Relaxed structures: P63/mmc Re(0001) on P21212 As2SO6(001)

8 cells of Re(0001) on 1 of As2SO6(001), with [1-100] along [100]; the film is strained by +4.3% and −3.2% in the plane and −0.4% along its normal. The learned potential PET-MAD placed the film on the substrate, for up to three pairs of terminations. DFT then relaxed up to 6 Å on each side of the interface, with the rest of the substrate held and the rest of the film rigid, and the same atoms of each slab alone.

The strained slab of P63/mmc Re(0001) alone (Re48), relaxed in r2SCAN+rVV10:
48
Lattice="4.6138 0 0 0 11.4766 0 0 0 24" pbc="T T F"
Re 2.313 0.101 6.561
Re 0.007 1.535 6.561
Re 2.313 2.97 6.561
Re 0.007 4.405 6.561
Re 2.313 5.839 6.561
Re 0.007 7.274 6.561
Re 2.313 8.708 6.561
Re 0.007 10.143 6.561
Re 0.752 0.101 8.645
Re 3.059 1.535 8.645
Re 0.752 2.97 8.645
Re 3.059 4.404 8.645
Re 0.752 5.839 8.645
Re 3.059 7.274 8.645
Re 0.752 8.708 8.645
Re 3.059 10.143 8.645
Re 2.308 0.101 10.941
Re 0.002 1.536 10.941
Re 2.308 2.97 10.941
Re 0.002 4.405 10.941
Re 2.308 5.839 10.941
Re 0.002 7.274 10.941
Re 2.308 8.708 10.941
Re 0.002 10.143 10.941
Re 0.691 0.101 13.099
Re 2.998 1.535 13.099
Re 0.691 2.97 13.099
Re 2.998 4.404 13.099
Re 0.691 5.839 13.099
Re 2.998 7.274 13.099
Re 0.691 8.708 13.099
Re 2.998 10.143 13.099
Re 2.265 0.104 15.351
Re 4.572 1.538 15.351
Re 2.265 2.973 15.351
Re 4.572 4.407 15.351
Re 2.265 5.842 15.351
Re 4.572 7.277 15.351
Re 2.265 8.711 15.351
Re 4.572 10.146 15.351
Re 0.682 0.104 17.461
Re 2.989 1.538 17.461
Re 0.682 2.973 17.461
Re 2.989 4.408 17.461
Re 0.682 5.842 17.461
Re 2.989 7.277 17.461
Re 0.682 8.711 17.461
Re 2.989 10.146 17.461
